Relaxed structures from a DFT study of these cases:
- a 2-atom Au cluster on bare ZrN(100)
- a single Au adatom on bare ZrN(100)
- a 3-atom Au cluster on bare ZrN(100)
- a 4-atom Au cluster on bare ZrN(100)
- a 5-atom Au cluster on bare ZrN(100)
- a 6-atom Au cluster on bare ZrN(100)

They can include metastable forms and reference structures, such as a clean host or a free molecule. Learned potentials proposed many of the starting structures, and made any amorphous part.

A slab (Au6N52Zr52), relaxed in r2SCAN+rVV10 with the first 52 atoms held:
110
Lattice="11.6696 0 0 0 11.6696 0 0 0 25.4" pbc="T T F"
N 0 0 2
Zr 2.244 0.449 2
N 4.488 0.898 2
Zr 6.732 1.346 2
N 8.977 1.795 2
Zr 11.221 2.244 2
N 1.795 2.693 2
Zr 4.04 3.142 2
N 6.284 3.591 2
Zr 8.528 4.04 2
N 10.772 4.488 2
Zr 1.346 4.937 2
N 3.591 5.386 2
Zr 5.835 5.835 2
N 8.079 6.284 2
Zr 10.323 6.732 2
N 0.898 7.181 2
Zr 3.142 7.63 2
N 5.386 8.079 2
Zr 7.63 8.528 2
N 9.874 8.977 2
Zr 0.449 9.425 2
N 2.693 9.874 2
Zr 4.937 10.323 2
N 7.181 10.772 2
Zr 9.425 11.221 2
Zr 0 0 4.289
N 2.244 0.449 4.289
Zr 4.488 0.898 4.289
N 6.732 1.346 4.289
Zr 8.977 1.795 4.289
N 11.221 2.244 4.289
Zr 1.795 2.693 4.289
N 4.04 3.142 4.289
Zr 6.284 3.591 4.289
N 8.528 4.04 4.289
Zr 10.772 4.488 4.289
N 1.346 4.937 4.289
Zr 3.591 5.386 4.289
N 5.835 5.835 4.289
Zr 8.079 6.284 4.289
N 10.323 6.732 4.289
Zr 0.898 7.181 4.289
N 3.142 7.63 4.289
Zr 5.386 8.079 4.289
N 7.63 8.528 4.289
Zr 9.874 8.977 4.289
N 0.449 9.425 4.289
Zr 2.693 9.874 4.289
N 4.937 10.323 4.289
Zr 7.181 10.772 4.289
N 9.425 11.221 4.289
Zr 2.227 0.419 6.56
N 4.488 0.896 6.632
Zr 6.756 1.338 6.573
Zr 11.211 2.218 6.563
N 1.792 2.689 6.628
Zr 4.053 3.146 6.59
N 6.299 3.581 6.612
Zr 8.531 4.034 6.577
Zr 1.352 4.958 6.571
N 3.594 5.405 6.612
Zr 5.851 5.829 6.583
Zr 10.314 6.763 6.572
Zr 3.123 7.653 6.564
N 5.385 8.078 6.65
Zr 7.647 8.538 6.557
Zr 0.421 9.432 6.589
Zr 4.922 10.325 6.576
Zr 9.43 11.2 6.576
N 11.664 0.002 6.693
N 8.986 1.785 6.7
N 10.777 4.491 6.654
N 8.088 6.285 6.669
N 0.896 7.193 6.677
N 9.864 8.969 6.684
N 2.678 9.875 6.721
N 7.172 10.769 6.665
N 2.268 0.5 8.749
N 7.581 8.523 8.708
N 0.392 9.44 8.742
N 9.422 11.166 8.706
Zr 4.481 0.913 8.795
N 11.26 2.291 8.781
Zr 1.816 2.708 8.778
Zr 6.278 3.586 8.79
Zr 10.788 4.488 8.805
Zr 3.604 5.377 8.782
N 10.384 6.718 8.774
N 3.203 7.628 8.768
Zr 5.388 8.073 8.812
N 6.743 1.337 8.884
N 4.041 3.136 8.947
N 8.546 4.025 8.902
N 1.342 4.948 8.904
N 5.843 5.843 8.918
Zr 8.06 6.256 8.943
Zr 0.892 7.181 8.935
N 4.908 10.318 8.893
Zr 7.151 10.78 8.945
Zr 8.993 1.784 8.963
Zr 2.662 9.872 9.025
Zr 11.65 11.667 9.039
Zr 9.804 8.967 9.147
Au 10.162 0.599 11.321
Au 8.77 7.41 11.338
Au 1.644 8.269 11.347
Au 8.143 10.249 11.409
Au 1.356 11.1 11.402
Au 10.795 9.365 11.734

A slab (Au6N52Zr52), relaxed in r2SCAN+rVV10 with the first 52 atoms held:
110
Lattice="11.6696 0 0 0 11.6696 0 0 0 25.4" pbc="T T F"
N 0 0 2
Zr 2.244 0.449 2
N 4.488 0.898 2
Zr 6.732 1.346 2
N 8.977 1.795 2
Zr 11.221 2.244 2
N 1.795 2.693 2
Zr 4.04 3.142 2
N 6.284 3.591 2
Zr 8.528 4.04 2
N 10.772 4.488 2
Zr 1.346 4.937 2
N 3.591 5.386 2
Zr 5.835 5.835 2
N 8.079 6.284 2
Zr 10.323 6.732 2
N 0.898 7.181 2
Zr 3.142 7.63 2
N 5.386 8.079 2
Zr 7.63 8.528 2
N 9.874 8.977 2
Zr 0.449 9.425 2
N 2.693 9.874 2
Zr 4.937 10.323 2
N 7.181 10.772 2
Zr 9.425 11.221 2
Zr 0 0 4.289
N 2.244 0.449 4.289
Zr 4.488 0.898 4.289
N 6.732 1.346 4.289
Zr 8.977 1.795 4.289
N 11.221 2.244 4.289
Zr 1.795 2.693 4.289
N 4.04 3.142 4.289
Zr 6.284 3.591 4.289
N 8.528 4.04 4.289
Zr 10.772 4.488 4.289
N 1.346 4.937 4.289
Zr 3.591 5.386 4.289
N 5.835 5.835 4.289
Zr 8.079 6.284 4.289
N 10.323 6.732 4.289
Zr 0.898 7.181 4.289
N 3.142 7.63 4.289
Zr 5.386 8.079 4.289
N 7.63 8.528 4.289
Zr 9.874 8.977 4.289
N 0.449 9.425 4.289
Zr 2.693 9.874 4.289
N 4.937 10.323 4.289
Zr 7.181 10.772 4.289
N 9.425 11.221 4.289
Zr 2.223 0.454 6.562
N 4.481 0.89 6.63
Zr 6.732 1.333 6.571
Zr 11.236 2.229 6.562
Zr 4.027 3.14 6.593
N 6.282 3.586 6.609
Zr 8.518 4.062 6.571
Zr 1.342 4.938 6.578
N 3.589 5.386 6.618
Zr 5.845 5.837 6.581
Zr 10.318 6.776 6.578
Zr 3.123 7.614 6.569
N 5.393 8.079 6.644
Zr 7.672 8.539 6.578
Zr 0.408 9.425 6.582
Zr 4.963 10.321 6.572
Zr 9.443 11.183 6.584
N 0.001 0.003 6.667
N 8.981 1.792 6.652
N 1.786 2.688 6.682
N 10.766 4.495 6.666
N 8.082 6.292 6.655
N 0.891 7.184 6.663
N 9.876 8.98 6.683
N 2.689 9.87 6.653
N 7.194 10.77 6.66
N 10.329 6.729 8.732
N 7.627 8.526 8.733
N 0.459 9.45 8.743
N 9.445 11.24 8.744
N 2.284 0.393 8.775
Zr 4.497 0.896 8.793
Zr 8.962 1.8 8.794
N 11.151 2.27 8.78
Zr 6.273 3.591 8.781
Zr 10.761 4.495 8.819
Zr 3.595 5.379 8.793
Zr 5.384 8.072 8.802
Zr 2.703 9.865 8.794
N 6.734 1.334 8.897
Zr 1.805 2.702 8.947
N 4.029 3.13 8.932
N 8.53 4.045 8.895
N 1.333 4.934 8.898
N 5.841 5.84 8.908
N 3.139 7.63 8.895
N 4.945 10.318 8.898
Zr 8.066 6.282 8.964
Zr 0.904 7.176 8.966
Zr 7.18 10.769 8.969
Zr 0.014 0.022 9.055
Zr 9.879 8.974 9.351
Au 0.948 1.407 11.303
Au 8.714 7.245 11.444
Au 11.589 7.834 11.439
Au 8.185 10.133 11.441
Au 11.043 10.703 11.543
Au 9.861 8.944 13.347

A slab (Au6N52Zr52), relaxed in RPBE with the first 52 atoms held:
110
Lattice="11.6696 0 0 0 11.6696 0 0 0 25.4" pbc="T T F"
N 0 0 2
Zr 2.244 0.449 2
N 4.488 0.898 2
Zr 6.732 1.346 2
N 8.977 1.795 2
Zr 11.221 2.244 2
N 1.795 2.693 2
Zr 4.04 3.142 2
N 6.284 3.591 2
Zr 8.528 4.04 2
N 10.772 4.488 2
Zr 1.346 4.937 2
N 3.591 5.386 2
Zr 5.835 5.835 2
N 8.079 6.284 2
Zr 10.323 6.732 2
N 0.898 7.181 2
Zr 3.142 7.63 2
N 5.386 8.079 2
Zr 7.63 8.528 2
N 9.874 8.977 2
Zr 0.449 9.425 2
N 2.693 9.874 2
Zr 4.937 10.323 2
N 7.181 10.772 2
Zr 9.425 11.221 2
Zr 0 0 4.289
N 2.244 0.449 4.289
Zr 4.488 0.898 4.289
N 6.732 1.346 4.289
Zr 8.977 1.795 4.289
N 11.221 2.244 4.289
Zr 1.795 2.693 4.289
N 4.04 3.142 4.289
Zr 6.284 3.591 4.289
N 8.528 4.04 4.289
Zr 10.772 4.488 4.289
N 1.346 4.937 4.289
Zr 3.591 5.386 4.289
N 5.835 5.835 4.289
Zr 8.079 6.284 4.289
N 10.323 6.732 4.289
Zr 0.898 7.181 4.289
N 3.142 7.63 4.289
Zr 5.386 8.079 4.289
N 7.63 8.528 4.289
Zr 9.874 8.977 4.289
N 0.449 9.425 4.289
Zr 2.693 9.874 4.289
N 4.937 10.323 4.289
Zr 7.181 10.772 4.289
N 9.425 11.221 4.289
N 0.001 0.008 6.648
Zr 2.234 0.452 6.626
Zr 6.742 1.356 6.6
Zr 11.224 2.26 6.633
Zr 4.032 3.155 6.599
Zr 8.541 4.042 6.593
Zr 1.338 4.938 6.607
Zr 5.821 5.835 6.632
Zr 10.335 6.727 6.608
Zr 3.135 7.612 6.604
Zr 7.623 8.524 6.622
N 9.877 8.974 6.641
Zr 0.457 9.421 6.631
Zr 4.932 10.303 6.601
N 7.178 10.775 6.642
Zr 9.435 11.233 6.631
N 4.49 0.897 6.653
N 8.98 1.806 6.695
N 1.798 2.7 6.709
N 6.287 3.591 6.69
N 10.77 4.493 6.706
N 3.583 5.379 6.729
N 8.08 6.28 6.663
N 0.896 7.179 6.706
N 5.377 8.074 6.685
N 2.696 9.864 6.695
Zr 4.489 0.888 8.827
N 4.096 3.117 8.842
N 8.52 4.067 8.802
N 1.318 4.944 8.793
N 3.144 7.604 8.802
Zr 9.867 8.995 8.834
Zr 7.192 10.767 8.832
Zr 0.003 0 8.851
N 6.707 1.307 8.869
Zr 8.968 1.806 8.95
Zr 6.294 3.581 8.937
Zr 8.072 6.298 8.854
N 10.302 6.76 8.89
Zr 2.706 9.86 8.926
N 4.954 10.358 8.878
N 2.254 0.447 9.007
N 11.229 2.257 8.975
Zr 1.803 2.692 8.984
Zr 3.568 5.368 9.021
N 5.819 5.82 9.01
Zr 0.876 7.184 9.023
Zr 5.385 8.081 8.961
N 7.63 8.528 8.999
N 0.452 9.422 8.992
N 9.425 11.237 9.016
Zr 10.769 4.507 9.053
Au 7.417 2.582 11.53
Au 2.572 3.994 11.468
Au 2.269 7.141 11.608
Au 4.38 8.861 11.572
Au 9.583 4.197 11.676
Au 0.092 5.654 11.657

A slab (Au6N52Zr52), relaxed in PBEsol with the first 52 atoms held:
110
Lattice="11.6696 0 0 0 11.6696 0 0 0 25.4" pbc="T T F"
N 0 0 2
Zr 2.244 0.449 2
N 4.488 0.898 2
Zr 6.732 1.346 2
N 8.977 1.795 2
Zr 11.221 2.244 2
N 1.795 2.693 2
Zr 4.04 3.142 2
N 6.284 3.591 2
Zr 8.528 4.04 2
N 10.772 4.488 2
Zr 1.346 4.937 2
N 3.591 5.386 2
Zr 5.835 5.835 2
N 8.079 6.284 2
Zr 10.323 6.732 2
N 0.898 7.181 2
Zr 3.142 7.63 2
N 5.386 8.079 2
Zr 7.63 8.528 2
N 9.874 8.977 2
Zr 0.449 9.425 2
N 2.693 9.874 2
Zr 4.937 10.323 2
N 7.181 10.772 2
Zr 9.425 11.221 2
Zr 0 0 4.289
N 2.244 0.449 4.289
Zr 4.488 0.898 4.289
N 6.732 1.346 4.289
Zr 8.977 1.795 4.289
N 11.221 2.244 4.289
Zr 1.795 2.693 4.289
N 4.04 3.142 4.289
Zr 6.284 3.591 4.289
N 8.528 4.04 4.289
Zr 10.772 4.488 4.289
N 1.346 4.937 4.289
Zr 3.591 5.386 4.289
N 5.835 5.835 4.289
Zr 8.079 6.284 4.289
N 10.323 6.732 4.289
Zr 0.898 7.181 4.289
N 3.142 7.63 4.289
Zr 5.386 8.079 4.289
N 7.63 8.528 4.289
Zr 9.874 8.977 4.289
N 0.449 9.425 4.289
Zr 2.693 9.874 4.289
N 4.937 10.323 4.289
Zr 7.181 10.772 4.289
N 9.425 11.221 4.289
Zr 6.743 1.358 6.546
Zr 4.032 3.153 6.544
Zr 8.54 4.041 6.532
Zr 1.342 4.936 6.539
Zr 10.333 6.727 6.545
Zr 3.134 7.614 6.54
Zr 4.931 10.304 6.545
N 0.002 0.006 6.59
Zr 2.237 0.448 6.562
N 4.491 0.897 6.598
N 8.98 1.806 6.633
Zr 11.223 2.26 6.567
N 1.798 2.697 6.644
N 6.287 3.592 6.625
N 10.771 4.493 6.635
Zr 5.82 5.834 6.569
N 8.079 6.281 6.606
N 0.895 7.178 6.641
N 5.378 8.075 6.624
Zr 7.623 8.526 6.559
N 9.877 8.976 6.583
Zr 0.459 9.421 6.566
N 2.696 9.864 6.635
N 7.178 10.776 6.586
Zr 9.433 11.236 6.566
N 3.584 5.379 6.661
Zr 0.003 -0.001 8.747
Zr 4.49 0.889 8.737
N 8.517 4.078 8.699
N 1.317 4.941 8.68
N 3.14 7.599 8.69
Zr 9.869 8.993 8.732
Zr 7.191 10.77 8.733
N 6.702 1.301 8.779
Zr 8.978 1.812 8.844
N 4.104 3.111 8.752
Zr 6.288 3.59 8.822
Zr 8.081 6.294 8.755
N 10.297 6.766 8.786
Zr 5.387 8.076 8.835
Zr 2.702 9.853 8.835
N 4.965 10.367 8.78
N 2.252 0.444 8.883
N 11.232 2.248 8.853
Zr 1.799 2.688 8.862
Zr 10.777 4.504 8.911
Zr 3.562 5.377 8.902
N 5.821 5.824 8.888
Zr 0.869 7.178 8.886
N 7.628 8.53 8.881
N 0.45 9.421 8.875
N 9.426 11.238 8.89
Au 2.549 4.073 11.243
Au 7.509 2.59 11.255
Au 4.123 8.895 11.262
Au 9.61 4.166 11.428
Au 0.134 5.518 11.421
Au 2.295 6.974 11.355

A slab (Au6N52Zr52), relaxed in RPBE with the first 52 atoms held:
110
Lattice="11.6696 0 0 0 11.6696 0 0 0 25.4" pbc="T T F"
N 0 0 2
Zr 2.244 0.449 2
N 4.488 0.898 2
Zr 6.732 1.346 2
N 8.977 1.795 2
Zr 11.221 2.244 2
N 1.795 2.693 2
Zr 4.04 3.142 2
N 6.284 3.591 2
Zr 8.528 4.04 2
N 10.772 4.488 2
Zr 1.346 4.937 2
N 3.591 5.386 2
Zr 5.835 5.835 2
N 8.079 6.284 2
Zr 10.323 6.732 2
N 0.898 7.181 2
Zr 3.142 7.63 2
N 5.386 8.079 2
Zr 7.63 8.528 2
N 9.874 8.977 2
Zr 0.449 9.425 2
N 2.693 9.874 2
Zr 4.937 10.323 2
N 7.181 10.772 2
Zr 9.425 11.221 2
Zr 0 0 4.289
N 2.244 0.449 4.289
Zr 4.488 0.898 4.289
N 6.732 1.346 4.289
Zr 8.977 1.795 4.289
N 11.221 2.244 4.289
Zr 1.795 2.693 4.289
N 4.04 3.142 4.289
Zr 6.284 3.591 4.289
N 8.528 4.04 4.289
Zr 10.772 4.488 4.289
N 1.346 4.937 4.289
Zr 3.591 5.386 4.289
N 5.835 5.835 4.289
Zr 8.079 6.284 4.289
N 10.323 6.732 4.289
Zr 0.898 7.181 4.289
N 3.142 7.63 4.289
Zr 5.386 8.079 4.289
N 7.63 8.528 4.289
Zr 9.874 8.977 4.289
N 0.449 9.425 4.289
Zr 2.693 9.874 4.289
N 4.937 10.323 4.289
Zr 7.181 10.772 4.289
N 9.425 11.221 4.289
Zr 2.224 0.449 6.606
Zr 6.734 1.333 6.616
Zr 11.231 2.228 6.606
Zr 4.027 3.139 6.633
N 6.281 3.588 6.636
Zr 8.52 4.059 6.616
Zr 1.342 4.94 6.623
N 3.589 5.385 6.645
Zr 5.845 5.839 6.623
Zr 10.318 6.777 6.62
Zr 3.126 7.619 6.618
Zr 7.672 8.539 6.622
N 9.876 8.98 6.649
Zr 0.408 9.427 6.63
Zr 4.959 10.319 6.621
Zr 9.444 11.184 6.632
N 0 0.001 6.7
N 4.482 0.89 6.655
N 8.983 1.788 6.678
N 1.785 2.687 6.709
N 10.767 4.497 6.695
N 8.083 6.293 6.683
N 0.889 7.185 6.691
N 5.398 8.079 6.671
N 2.684 9.871 6.677
N 7.196 10.769 6.686
Zr 4.502 0.894 8.845
Zr 8.956 1.808 8.849
Zr 6.274 3.593 8.836
Zr 3.59 5.382 8.849
N 10.321 6.758 8.813
N 7.659 8.533 8.813
N 0.431 9.444 8.827
Zr 2.713 9.863 8.849
N 9.451 11.214 8.829
N 2.271 0.395 8.857
N 11.159 2.26 8.865
Zr 10.763 4.491 8.871
Zr 5.376 8.072 8.86
N 6.737 1.337 8.978
Zr 1.804 2.697 8.996
N 4.033 3.132 9.008
N 8.53 4.045 8.979
N 1.33 4.935 8.977
N 5.839 5.842 8.984
Zr 8.073 6.288 9.017
Zr 0.897 7.186 9.021
N 3.138 7.63 8.984
N 4.945 10.316 8.987
Zr 7.184 10.763 9.024
Zr 0.014 0.022 9.146
Zr 9.876 8.973 9.565
Au 1.001 1.462 11.485
Au 8.674 7.178 11.612
Au 11.659 7.779 11.612
Au 8.089 10.166 11.613
Au 11.042 10.708 11.711
Au 9.839 8.925 13.579

A slab (Au6N52Zr52), relaxed in PBEsol with the first 52 atoms held:
110
Lattice="11.6696 0 0 0 11.6696 0 0 0 25.4" pbc="T T F"
N 0 0 2
Zr 2.244 0.449 2
N 4.488 0.898 2
Zr 6.732 1.346 2
N 8.977 1.795 2
Zr 11.221 2.244 2
N 1.795 2.693 2
Zr 4.04 3.142 2
N 6.284 3.591 2
Zr 8.528 4.04 2
N 10.772 4.488 2
Zr 1.346 4.937 2
N 3.591 5.386 2
Zr 5.835 5.835 2
N 8.079 6.284 2
Zr 10.323 6.732 2
N 0.898 7.181 2
Zr 3.142 7.63 2
N 5.386 8.079 2
Zr 7.63 8.528 2
N 9.874 8.977 2
Zr 0.449 9.425 2
N 2.693 9.874 2
Zr 4.937 10.323 2
N 7.181 10.772 2
Zr 9.425 11.221 2
Zr 0 0 4.289
N 2.244 0.449 4.289
Zr 4.488 0.898 4.289
N 6.732 1.346 4.289
Zr 8.977 1.795 4.289
N 11.221 2.244 4.289
Zr 1.795 2.693 4.289
N 4.04 3.142 4.289
Zr 6.284 3.591 4.289
N 8.528 4.04 4.289
Zr 10.772 4.488 4.289
N 1.346 4.937 4.289
Zr 3.591 5.386 4.289
N 5.835 5.835 4.289
Zr 8.079 6.284 4.289
N 10.323 6.732 4.289
Zr 0.898 7.181 4.289
N 3.142 7.63 4.289
Zr 5.386 8.079 4.289
N 7.63 8.528 4.289
Zr 9.874 8.977 4.289
N 0.449 9.425 4.289
Zr 2.693 9.874 4.289
N 4.937 10.323 4.289
Zr 7.181 10.772 4.289
N 9.425 11.221 4.289
Zr 2.228 0.454 6.544
Zr 11.233 2.232 6.543
Zr 3.126 7.616 6.55
N 0.003 0.005 6.633
N 4.483 0.891 6.597
Zr 6.731 1.334 6.551
N 8.979 1.79 6.613
N 1.787 2.688 6.641
Zr 4.029 3.14 6.567
N 6.282 3.587 6.579
Zr 8.519 4.057 6.552
N 10.767 4.493 6.622
Zr 1.343 4.937 6.557
N 3.59 5.385 6.585
Zr 5.844 5.837 6.558
N 8.082 6.292 6.63
Zr 10.317 6.768 6.558
N 0.891 7.185 6.631
N 5.392 8.079 6.606
Zr 7.666 8.537 6.556
Zr 0.414 9.425 6.56
N 2.688 9.869 6.613
Zr 4.957 10.321 6.552
N 7.193 10.77 6.627
Zr 9.44 11.189 6.56
N 9.875 8.978 6.702
Zr 4.492 0.895 8.747
Zr 8.964 1.791 8.749
Zr 6.272 3.589 8.735
Zr 3.594 5.38 8.745
N 10.338 6.705 8.705
N 7.6 8.528 8.705
N 0.471 9.472 8.707
Zr 2.697 9.862 8.749
N 9.456 11.255 8.707
N 2.296 0.389 8.751
N 11.146 2.274 8.754
Zr 10.759 4.491 8.764
Zr 5.387 8.072 8.751
N 6.73 1.34 8.859
Zr 1.811 2.713 8.867
N 4.032 3.133 8.89
N 8.525 4.042 8.86
N 1.337 4.936 8.871
N 5.838 5.836 8.872
Zr 8.063 6.273 8.892
Zr 0.907 7.163 8.889
N 3.141 7.626 8.857
N 4.943 10.317 8.867
Zr 7.165 10.772 8.89
Zr 0.02 0.028 8.959
Zr 9.876 8.979 9.193
Au 0.926 1.376 11.217
Au 8.78 7.347 11.34
Au 11.59 7.997 11.331
Au 8.296 10.19 11.336
Au 11.062 10.781 11.522
Au 9.888 9.007 13.276
